Relaxed structures: I4/m Ti4O5(001) on Im-3m Mo(100)

2 cells of Ti4O5(001) on 9 of Mo(100), with [1-10] along [001]; the film is strained by +1.4% and +1.4% in the plane and −0.3% along its normal. The learned potential PET-MAD placed the film on the substrate, for up to three pairs of terminations. DFT then relaxed up to 6 Å on each side of the interface, with the rest of the substrate held and the rest of the film rigid, and the same atoms of each slab alone.

The interface (72 Mo, 60 O and 48 Ti atoms), relaxed in r2SCAN+rVV10:
180
Lattice="9.4465 0 0 0 9.4465 0 0 0 38.4" pbc="T T F"
Mo 1.584 1.579 7.593
Mo 4.733 1.579 7.593
Mo 7.882 1.579 7.593
Mo 1.584 4.728 7.593
Mo 4.733 4.728 7.593
Mo 7.882 4.728 7.593
Mo 1.584 7.877 7.593
Mo 4.733 7.877 7.593
Mo 7.882 7.877 7.593
Mo 0.003 0 8.946
Mo 3.152 0 8.946
Mo 6.301 0 8.946
Mo 0.003 3.149 8.946
Mo 3.152 3.149 8.946
Mo 6.301 3.149 8.946
Mo 0.003 6.298 8.946
Mo 3.152 6.298 8.946
Mo 6.301 6.298 8.946
Mo 1.577 1.576 10.606
Mo 4.725 1.576 10.606
Mo 7.874 1.576 10.606
Mo 1.577 4.724 10.606
Mo 4.725 4.724 10.606
Mo 7.874 4.724 10.606
Mo 1.577 7.873 10.606
Mo 4.725 7.873 10.606
Mo 7.874 7.873 10.606
Mo 0 0 12.139
Mo 3.149 0 12.139
Mo 6.298 0 12.139
Mo 0 3.149 12.139
Mo 3.149 3.149 12.139
Mo 6.298 3.149 12.139
Mo 0 6.298 12.139
Mo 3.149 6.298 12.139
Mo 6.298 6.298 12.139
Mo 1.575 1.562 13.743
Mo 4.719 1.574 13.722
Mo 7.873 1.579 13.737
Mo 1.589 4.718 13.742
Mo 4.743 4.731 13.744
Mo 7.89 4.729 13.738
Mo 7.864 7.873 13.745
Mo 1.564 7.863 13.758
Mo 4.713 7.874 13.752
Mo 6.291 0.004 15.254
Mo 0.022 3.146 15.26
Mo 3.171 3.139 15.253
Mo 6.319 3.16 15.272
Mo 3.145 6.293 15.269
Mo 6.307 6.314 15.264
Mo 9.442 6.294 15.277
Mo 3.128 9.442 15.276
Mo 9.429 9.431 15.273
Mo 4.718 1.586 16.84
Mo 1.595 1.538 16.88
Mo 7.863 1.609 16.861
Mo 1.611 4.705 16.898
Mo 4.782 4.737 16.881
Mo 7.918 4.749 16.909
Mo 1.51 7.822 16.949
Mo 4.695 7.881 16.888
Mo 7.847 7.862 16.925
Mo 9.257 0.035 18.334
Mo 6.153 0.074 18.297
Mo 0.209 3.084 18.349
Mo 3.306 3.14 18.313
Mo 3.191 6.221 18.342
Mo 6.447 3.259 18.447
Mo 0.02 6.097 18.419
Mo 6.296 6.419 18.366
Mo 3.004 9.399 18.429
Ti 4.738 1.655 19.861
Ti 4.44 7.857 20.149
Ti 2.064 4.441 20.163
Ti 4.999 4.944 20.162
Ti 1.559 7.208 20.225
Ti 7.444 8.347 20.152
O 8.515 0.676 20.322
Ti 1.116 0.786 20.31
Ti 8.242 2.546 20.388
O 0.867 2.722 20.44
O 5.712 0.044 20.477
O 3.77 3.285 20.502
O 6.781 3.875 20.535
O 0.45 5.492 20.519
O 3.293 6.119 20.481
O 6.146 6.731 20.52
O 2.624 8.937 20.574
O 9.22 7.862 20.75
O 8.888 3.306 22.413
O 2.157 4.203 22.417
O 5.127 4.961 22.398
O 4.429 8 22.421
O 0.656 0.313 22.488
O 3.356 1.333 22.514
O 6.054 2.309 22.538
Ti 7.042 4.124 22.499
Ti 0.385 5.317 22.494
O 1.493 7.131 22.507
O 7.11 8.661 22.485
Ti 5.464 0.407 22.592
Ti 1.288 2.312 22.601
Ti 4.013 3.203 22.589
O 7.948 5.987 22.579
Ti 6.105 6.782 22.598
Ti 8.96 7.79 22.605
Ti 2.589 8.961 22.625
Ti 0.493 0.588 24.503
Ti 8.962 3.107 24.485
Ti 2.478 4.199 24.485
O 0.485 5.008 24.524
Ti 5.164 5.239 24.494
O 3.286 6.028 24.54
Ti 4.194 7.802 24.503
Ti 7.111 9.021 24.525
O 5.116 0.289 24.565
O 8.063 1.327 24.553
Ti 6.177 2.081 24.567
O 1.508 2.357 24.621
O 4.367 3.244 24.59
O 7.017 4.066 24.567
Ti 1.417 6.881 24.581
O 6.177 7.078 24.614
O 9.06 8.063 24.588
O 2.308 8.835 24.614
Ti 5.219 0.551 26.534
Ti 0.496 5.274 26.534
O 0.469 0.281 26.586
O 3.331 1.324 26.571
Ti 1.448 2.122 26.621
Ti 4.255 3.088 26.572
O 9.068 3.303 26.585
O 2.33 4.078 26.612
Ti 7.167 4.267 26.604
O 5.192 5.004 26.586
O 8.054 6.047 26.571
Ti 6.171 6.845 26.621
Ti 8.979 7.812 26.572
O 4.345 8.027 26.585
O 7.053 8.801 26.612
Ti 2.444 8.99 26.604
O 6.234 2.369 26.657
O 1.511 7.092 26.657
O 5.153 0.304 28.559
O 1.604 2.362 28.603
O 4.351 3.312 28.648
O 0.429 5.027 28.559
O 6.327 7.085 28.603
O 9.074 8.035 28.648
Ti 0.534 0.567 28.684
O 8.085 1.335 28.656
Ti 6.19 2.103 28.744
Ti 9.049 3.086 28.711
O 7.102 4.086 28.655
Ti 2.41 4.312 28.731
Ti 5.257 5.291 28.684
O 3.362 6.058 28.656
Ti 1.466 6.826 28.744
Ti 4.326 7.809 28.711
O 2.379 8.809 28.655
Ti 7.134 9.035 28.731
Ti 5.403 0.489 30.547
Ti 0.679 5.212 30.547
Ti 1.336 2.204 30.551
Ti 4.226 3.183 30.566
Ti 7.26 4.172 30.567
Ti 6.06 6.927 30.551
Ti 8.95 7.906 30.566
Ti 2.536 8.895 30.567
O 0.63 0.264 30.766
O 3.369 1.33 30.796
O 6.145 2.426 30.819
O 9.083 3.34 30.798
O 2.397 4.033 30.802
O 5.354 4.987 30.766
O 8.092 6.053 30.796
O 1.421 7.149 30.819
O 4.36 8.064 30.798
O 7.121 8.756 30.802

The strained slab of I4/m Ti4O5(001) alone (60 O and 48 Ti atoms), relaxed in r2SCAN+rVV10:
108
Lattice="9.4465 0 0 0 9.4465 0 0 0 24" pbc="T T F"
O 5.247 0.201 6.7
O 8.081 1.296 6.704
O 0.523 4.924 6.699
O 3.359 6.021 6.704
O 1.395 2.356 6.77
O 4.403 3.311 6.789
O 7.018 3.997 6.812
O 6.117 7.078 6.772
O 9.126 8.032 6.789
O 2.292 8.722 6.811
Ti 0.594 0.483 7
Ti 6.121 2.036 6.982
Ti 8.911 3.214 6.997
Ti 2.479 4.128 6.995
Ti 5.319 5.204 7.001
Ti 1.398 6.758 6.982
Ti 4.185 7.94 6.997
Ti 7.203 8.849 6.995
Ti 5.225 0.468 8.766
Ti 1.488 2.084 8.847
Ti 4.191 3.087 8.804
Ti 7.168 4.249 8.848
Ti 0.505 5.19 8.766
Ti 6.215 6.807 8.848
Ti 8.913 7.812 8.804
Ti 2.447 8.969 8.847
O 3.365 1.291 8.93
O 9.077 3.244 8.946
O 8.091 6.014 8.932
O 4.356 7.966 8.946
O 0.453 0.255 8.96
O 6.164 2.342 8.954
O 2.317 4.061 8.961
O 5.172 4.981 8.96
O 1.44 7.065 8.954
O 7.04 8.785 8.961
O 5.279 0.234 10.91
O 4.38 3.257 10.929
O 0.556 4.956 10.911
O 9.104 7.981 10.93
Ti 0.464 0.513 10.994
O 8.03 1.307 10.978
O 1.476 2.344 10.972
Ti 8.946 3.076 10.988
O 7.048 4.054 10.966
Ti 2.533 4.209 11.012
Ti 5.19 5.232 10.993
O 3.31 6.033 10.979
O 6.194 7.067 10.972
Ti 4.218 7.807 10.988
O 2.323 8.78 10.966
Ti 7.256 8.928 11.011
Ti 6.141 2.121 11.077
Ti 1.42 6.843 11.076
O 0.502 0.27 13.008
Ti 5.252 0.539 12.956
O 3.364 1.312 12.994
Ti 1.481 2.11 13.043
Ti 4.288 3.077 12.994
O 9.101 3.292 13.008
O 2.363 4.066 13.034
Ti 7.2 4.255 13.026
O 5.225 4.993 13.008
Ti 0.529 5.262 12.956
O 8.087 6.036 12.994
Ti 6.205 6.833 13.043
Ti 9.012 7.8 12.994
O 4.378 8.015 13.008
O 7.087 8.79 13.034
Ti 2.477 8.978 13.026
O 6.268 2.357 13.08
O 1.544 7.081 13.08
O 5.186 0.292 14.981
O 1.637 2.35 15.026
O 0.463 5.015 14.981
O 6.36 7.074 15.026
Ti 0.567 0.556 15.107
O 8.118 1.323 15.078
Ti 9.082 3.075 15.133
O 4.384 3.3 15.07
O 7.135 4.074 15.077
Ti 5.29 5.279 15.107
O 3.395 6.046 15.078
Ti 4.359 7.798 15.133
O 9.107 8.024 15.07
O 2.412 8.798 15.077
Ti 6.223 2.091 15.166
Ti 2.444 4.3 15.153
Ti 1.5 6.815 15.166
Ti 7.167 9.024 15.153
Ti 5.436 0.477 16.969
Ti 1.37 2.192 16.973
Ti 4.26 3.171 16.989
Ti 7.293 4.161 16.99
Ti 0.713 5.201 16.969
Ti 6.093 6.915 16.973
Ti 8.983 7.894 16.989
Ti 2.57 8.884 16.99
O 0.663 0.253 17.189
O 3.402 1.318 17.218
O 6.178 2.414 17.242
O 9.116 3.329 17.22
O 2.431 4.021 17.224
O 5.387 4.976 17.189
O 8.125 6.042 17.218
O 1.455 7.138 17.242
O 4.393 8.052 17.22
O 7.154 8.745 17.224
